Monoclinic NaLaSeS from first principles

This crystal was built from NaAcTe2 (R-3m; itself a constructed crystal) by replacing Ac by La, then replacing Te by Se, then replacing 50% of the Se by S in an ordered pattern.

Method
Structure relaxed by r2SCAN in our DFT code. Also run on that structure: the hybrid HSE06 (VASP). Relaxed separately: PBEsol (our DFT code).

Computing times, on virtual CPUs of a shared AMD EPYC server
Method | k-points | One run
r2SCAN (our DFT code) | 6×6×3 | 51 s on 1 CPU
PBEsol (our DFT code) | 6×6×3 | 31 s on 1 CPU
r2SCAN+D3(BJ)-ATM (our DFT code) | 6×6×3 | 31 s on 1 CPU
mBEEF (VASP) | 6×6×3 | not given
r2SCAN0 (VASP) | 3×3×2 | not given
HSE06 (VASP) | 3×3×2 | not given
One run is the wall time to compute the 8-atom cell from scratch, at fixed geometry with those k-points, plus any analysis of its bands, orbitals and charges, which differs between methods.

The formation energy's elemental references include the S8 molecule.

Properties
Property | Method and value
Band gap (eV) | r2SCAN gives 2.63, HSE06 gives 3.04, PBEsol gives 2.16
Formation energy (eV/atom) | r2SCAN gives −2.083, PBEsol gives −1.790
Volume per atom (Å³) | r2SCAN gives 27.03, PBEsol gives 26.18
Mean static permittivity | r2SCAN gives 14.1, PBEsol gives 14.7

In r2SCAN the gap is indirect; the valence edge is mainly Se p; the conduction edge is mainly La d. r2SCAN0 typically makes a semiconductor's gap 0.7 eV too wide. The hybrid r2SCAN0 in the program VASP disagrees on the band gap, giving 3.97 eV. LDA in the program GPAW has no result, as it didn't converge within the allowed steps.

Stability
At 0 K, r2SCAN finds no imaginary vibration at the zone centre. Its r2SCAN energy of mixing from NaLaSe2 and NaLaS2 in the R-3m structure is +6 meV/atom.

Structure
data_NaLaSeS
_symmetry_space_group_name_H-M 'C2/m'
_symmetry_Int_Tables_number 12
_cell_length_a 13.762
_cell_length_b 4.294
_cell_length_c 7.441
_cell_angle_alpha 90
_cell_angle_beta 100.43
_cell_angle_gamma 90
loop_
_atom_site_label
_atom_site_fract_x
_atom_site_fract_y
_atom_site_fract_z
Na1 0.2473 0 0.2644
Se1 0.1247 0 0.8747
S1 0.6138 0 0.3717
La1 0 0.5 0
La2 0 0 0.5